Relaxed structures from a DFT study of N on O's site next to Si on Ga's site in InGaZnO4 (P2/m); Ga and Zn ordered in rows

They can include metastable forms, forms that only their symmetry keeps from distorting, and reference structures, such as a clean host or a free molecule. Many lattices were held, and may come from another functional. Learned potentials proposed many of the starting structures, and made any amorphous part.

A supercell with the defect (11 Ga, 12 In, 1 N, 47 O, 1 Si and 12 Zn atoms, charge +2), relaxed in r2SCAN:
84
Lattice="1.6403 4.7527 -8.5799 1.5974 -6.6892 -8.6074 -9.9304 5.6838 -0.0275" pbc="T T T"
O -0.152 -0.048 -16.965
O -4.818 2.831 -16.945
O -1.783 0.917 -15.039
O -6.579 3.769 -14.999
Zn -0.065 -0.033 -14.648
Ga -5.032 2.803 -14.635
O -3.396 -0.042 -12.753
O -4.974 2.902 -12.763
O -6.633 5.708 -12.818
O 1.645 -2.851 -12.691
O -0.075 -0.017 -12.663
O -1.712 2.866 -12.597
In -0.029 -1.934 -11.657
In 1.59 0.929 -11.675
In -5.008 1.004 -11.711
In -6.678 3.817 -11.666
In -1.705 0.927 -11.586
In -3.342 3.817 -11.516
O -6.708 7.618 -10.662
O -0.049 -3.839 -10.637
O -1.759 -1.035 -10.63
O -6.685 1.916 -10.593
O -3.373 1.887 -10.626
O -5.056 4.753 -10.601
O 1.604 -0.944 -10.519
O -0.024 1.877 -10.499
O -1.663 4.76 -10.452
O -5.053 -0.343 -9.945
Zn -0.06 -3.842 -8.655
Zn -1.745 -0.98 -8.652
N -5.067 0.61 -8.666
Ga -6.678 1.814 -8.669
Zn -6.647 7.555 -8.685
Ga 1.606 -0.986 -8.578
Zn -3.377 1.8 -8.644
Ga -0.028 1.872 -8.554
Zn -5.012 4.693 -8.628
Ga -3.375 7.58 -8.558
Ga -1.678 4.73 -8.515
O -3.618 -1.933 -8.431
O -6.723 3.702 -8.373
O -8.333 6.584 -8.355
O -0.014 -1.893 -8.272
Si -5.04 -1.086 -8.286
O -8.282 0.923 -8.303
O -1.634 0.949 -8.276
O -3.301 3.768 -8.262
O -0.032 3.76 -8.348
O -4.967 6.637 -8.25
O -5.048 -1.001 -6.522
O -6.597 1.789 -6.5
O -1.688 -0.974 -6.395
O -0.06 1.845 -6.398
O -3.319 1.854 -6.369
O -8.345 4.666 -6.4
O -1.704 4.718 -6.447
O 0.022 -3.823 -6.343
O -4.928 4.753 -6.273
O -6.578 7.648 -6.301
Ga -0.046 -1.935 -6.179
Ga -8.269 0.918 -6.191
Ga -3.303 3.76 -6.17
Ga -1.67 0.916 -6.127
Zn -6.636 3.744 -6.087
Zn 0.009 3.795 -6.059
Zn -8.284 6.612 -6.074
Ga -4.972 6.643 -6.124
Zn -3.312 -1.964 -5.932
Zn -4.971 0.934 -5.885
O -0.109 -1.931 -4.226
O -1.669 0.919 -4.179
O -3.257 3.741 -4.219
O -8.193 6.63 -4.051
O -4.959 0.962 -3.98
O -6.612 3.879 -4.022
In -8.409 4.693 -3.217
In -4.859 4.71 -3.19
In 0.009 1.914 -3.069
In -1.691 -0.959 -3.004
In -6.65 1.913 -3.012
In -3.286 1.892 -2.996
O 0 -0.017 -2.039
O -4.978 2.907 -1.92
Zn -9.885 5.677 -0.086

A supercell with the defect (11 Ga, 12 In, 1 N, 47 O, 1 Si and 12 Zn atoms, charge +2), relaxed in HSE06:
84
Lattice="1.6403 4.7527 -8.5799 1.5974 -6.6892 -8.6074 -9.9304 5.6838 -0.0275" pbc="T T T"
O -0.162 -0.053 -16.975
O -4.819 2.835 -16.95
O -1.787 0.911 -15.033
O -6.573 3.773 -14.984
Zn -0.064 -0.034 -14.639
Ga -5.035 2.802 -14.621
O -4.978 2.893 -12.756
O -6.638 5.704 -12.808
O 1.644 -2.855 -12.677
O -3.401 -0.047 -12.741
O -0.073 -0.023 -12.65
O -1.711 2.862 -12.593
In -0.028 -1.938 -11.654
In 1.589 0.925 -11.673
In -5.007 1.002 -11.702
In -6.679 3.813 -11.665
In -1.705 0.924 -11.588
In -3.34 3.815 -11.522
O -6.707 7.613 -10.678
O -0.05 -3.843 -10.645
O -1.76 -1.039 -10.644
O -6.686 1.916 -10.595
O -3.369 1.889 -10.637
O -5.052 4.749 -10.616
O 1.605 -0.948 -10.525
O -0.025 1.876 -10.509
O -1.664 4.755 -10.46
O -5.054 -0.306 -9.913
Zn -0.061 -3.843 -8.658
Zn -1.739 -0.975 -8.661
N -5.075 0.61 -8.671
Ga -6.683 1.812 -8.673
Zn -6.645 7.557 -8.697
Ga 1.604 -0.986 -8.589
Zn -3.372 1.804 -8.649
Ga -0.03 1.871 -8.566
Zn -5.013 4.694 -8.641
Ga -3.381 7.576 -8.569
Ga -1.681 4.728 -8.522
O -3.628 -1.936 -8.427
O -6.73 3.7 -8.378
O -0.039 3.754 -8.357
O -8.34 6.58 -8.365
O -0.006 -1.89 -8.274
Si -5.045 -1.084 -8.273
O -8.278 0.923 -8.304
O -1.627 0.952 -8.282
O -3.3 3.775 -8.262
O -4.964 6.639 -8.256
O -5.056 -1.004 -6.517
O -6.61 1.793 -6.485
O -1.675 -0.967 -6.387
O -0.063 1.842 -6.391
O -3.307 1.861 -6.36
O -8.35 4.667 -6.387
O -1.705 4.717 -6.447
O 0.028 -3.818 -6.339
O -4.919 4.76 -6.259
O -6.57 7.652 -6.292
Ga -0.04 -1.934 -6.178
Ga -8.267 0.918 -6.181
Ga -3.297 3.765 -6.168
Ga -1.665 0.92 -6.118
Zn -6.636 3.749 -6.083
Zn 0.008 3.793 -6.051
Zn -8.284 6.614 -6.065
Ga -4.969 6.647 -6.115
Zn -3.307 -1.964 -5.934
Zn -4.97 0.944 -5.882
O -0.112 -1.938 -4.223
O -1.669 0.917 -4.171
O -3.251 3.736 -4.216
O -4.958 0.962 -3.973
O -6.611 3.882 -4.005
O -8.19 6.627 -4.032
In -8.42 4.684 -3.233
In -4.847 4.701 -3.208
In 0.009 1.911 -3.066
In -1.694 -0.963 -3.009
In -6.65 1.911 -3.014
In -3.285 1.886 -2.995
O -0.003 -0.024 -2.055
O -4.976 2.905 -1.928
Zn -9.887 5.678 -0.097

A supercell with the defect (11 Ga, 12 In, 1 N, 47 O, 1 Si and 12 Zn atoms, charge +2), relaxed in PBEsol:
84
Lattice="1.6403 4.7527 -8.5799 1.5974 -6.6892 -8.6074 -9.9304 5.6838 -0.0275" pbc="T T T"
O -0.149 -0.048 -16.964
O -4.828 2.828 -16.933
O -1.78 0.917 -15.041
O -6.586 3.768 -15.001
Zn -0.066 -0.034 -14.645
Ga -5.036 2.801 -14.639
O -3.393 -0.042 -12.753
O -4.976 2.902 -12.766
O -6.635 5.708 -12.814
O 1.642 -2.852 -12.692
O -0.074 -0.02 -12.664
O -1.709 2.863 -12.598
In -0.029 -1.935 -11.652
In 1.591 0.927 -11.673
In -5.008 1.003 -11.718
In -6.678 3.815 -11.667
In -1.705 0.926 -11.586
In -3.342 3.815 -11.521
O -6.705 7.619 -10.659
O -0.048 -3.841 -10.632
O -1.76 -1.035 -10.627
O -6.686 1.915 -10.597
O -3.373 1.886 -10.627
O -5.054 4.751 -10.602
O 1.605 -0.945 -10.518
O -0.023 1.876 -10.5
O -1.664 4.758 -10.454
O -5.061 -0.319 -9.931
Zn -0.06 -3.842 -8.653
Zn -1.741 -0.976 -8.651
N -5.066 0.624 -8.672
Ga -6.676 1.814 -8.669
Zn -6.645 7.554 -8.685
Ga 1.607 -0.986 -8.577
Zn -3.385 1.8 -8.645
Ga -0.029 1.873 -8.556
Zn -5.01 4.692 -8.633
Ga -3.374 7.578 -8.562
Ga -1.679 4.729 -8.517
O -3.608 -1.934 -8.434
O -6.718 3.703 -8.369
O -8.331 6.586 -8.352
O -0.015 -1.895 -8.273
Si -5.038 -1.083 -8.279
O -8.282 0.924 -8.3
O -1.638 0.952 -8.275
O -3.304 3.766 -8.26
O -0.03 3.761 -8.346
O -4.967 6.635 -8.25
O -5.042 -0.998 -6.51
O -6.599 1.792 -6.495
O -1.688 -0.975 -6.401
O -0.06 1.846 -6.399
O -3.321 1.854 -6.369
O -8.343 4.667 -6.404
O -1.703 4.72 -6.448
O 0.018 -3.825 -6.346
O -4.93 4.753 -6.272
O -6.582 7.643 -6.302
Ga -0.044 -1.937 -6.18
Ga -8.269 0.917 -6.187
Ga -3.303 3.762 -6.169
Ga -1.671 0.917 -6.126
Zn -6.636 3.744 -6.09
Zn 0.006 3.794 -6.057
Zn -8.288 6.611 -6.076
Ga -4.97 6.644 -6.125
Zn -3.309 -1.965 -5.931
Zn -4.972 0.939 -5.886
O -0.109 -1.933 -4.226
O -1.668 0.917 -4.177
O -3.252 3.74 -4.218
O -8.195 6.628 -4.056
O -4.959 0.961 -3.981
O -6.613 3.876 -4.028
In -8.411 4.691 -3.221
In -4.856 4.707 -3.198
In 0.009 1.912 -3.069
In -1.69 -0.96 -3.002
In -6.65 1.913 -3.014
In -3.285 1.89 -2.996
O 0.003 -0.018 -2.035
O -4.977 2.905 -1.924
Zn -9.886 5.68 -0.085

A supercell with the defect (11 Ga, 12 In, 1 N, 47 O, 1 Si and 12 Zn atoms, charge +2), relaxed in RPBE:
84
Lattice="1.6403 4.7527 -8.5799 1.5974 -6.6892 -8.6074 -9.9304 5.6838 -0.0275" pbc="T T T"
O -0.146 -0.049 -16.966
O -4.824 2.819 -16.951
O -1.78 0.919 -15.04
O -6.582 3.769 -15.003
Zn -0.066 -0.031 -14.646
Ga -5.032 2.802 -14.642
O -3.386 -0.036 -12.756
O -4.965 2.921 -12.77
O -6.625 5.72 -12.819
O 1.644 -2.84 -12.699
O -0.077 -0.01 -12.666
O -1.714 2.873 -12.592
In -0.032 -1.926 -11.655
In 1.595 0.936 -11.68
In -5.006 1.012 -11.735
In -6.677 3.825 -11.67
In -1.704 0.934 -11.578
In -3.342 3.824 -11.501
O -6.707 7.624 -10.651
O -0.043 -3.832 -10.633
O -1.759 -1.028 -10.62
O -6.681 1.918 -10.606
O -3.381 1.887 -10.621
O -5.06 4.759 -10.593
O 1.604 -0.937 -10.52
O -0.019 1.882 -10.499
O -1.659 4.766 -10.449
O -5.062 -0.371 -9.977
Zn -0.06 -3.842 -8.654
N -5.071 0.593 -8.694
Ga -6.672 1.804 -8.681
Zn -6.65 7.543 -8.678
Zn -1.752 -0.984 -8.643
Ga 1.606 -0.993 -8.579
Zn -3.399 1.787 -8.638
Ga -0.031 1.871 -8.556
Zn -5.014 4.683 -8.62
Ga -3.374 7.573 -8.56
Ga -1.679 4.726 -8.514
O -3.609 -1.937 -8.449
O -6.72 3.693 -8.379
O -0.02 -1.895 -8.279
Si -5.038 -1.099 -8.297
O -8.283 0.924 -8.308
O -1.641 0.95 -8.282
O -3.302 3.758 -8.272
O -0.028 3.761 -8.347
O -8.335 6.58 -8.35
O -4.967 6.629 -8.253
O -5.038 -1.003 -6.528
O -6.586 1.783 -6.508
O -1.691 -0.976 -6.396
O -0.061 1.846 -6.389
O -3.327 1.85 -6.374
O -8.338 4.658 -6.402
O -1.707 4.719 -6.438
O 0.02 -3.824 -6.334
O -4.934 4.748 -6.272
O -6.582 7.643 -6.3
Ga -0.043 -1.935 -6.171
Ga -8.264 0.921 -6.191
Ga -3.307 3.759 -6.161
Ga -1.672 0.917 -6.126
Zn -6.635 3.73 -6.08
Zn 0.009 3.798 -6.062
Zn -8.287 6.604 -6.079
Ga -4.969 6.64 -6.122
Zn -3.315 -1.963 -5.926
Zn -4.968 0.919 -5.883
O -0.101 -1.917 -4.219
O -1.672 0.924 -4.179
O -3.261 3.747 -4.212
O -8.193 6.634 -4.064
O -4.959 0.965 -3.978
O -6.613 3.885 -4.024
In -8.397 4.709 -3.189
In -4.87 4.723 -3.172
In 0.009 1.921 -3.081
In -1.687 -0.953 -3.002
In -6.649 1.919 -3.01
In -3.286 1.9 -2.993
O 0.002 -0.002 -2.029
O -4.979 2.909 -1.919
Zn -9.881 5.675 -0.081
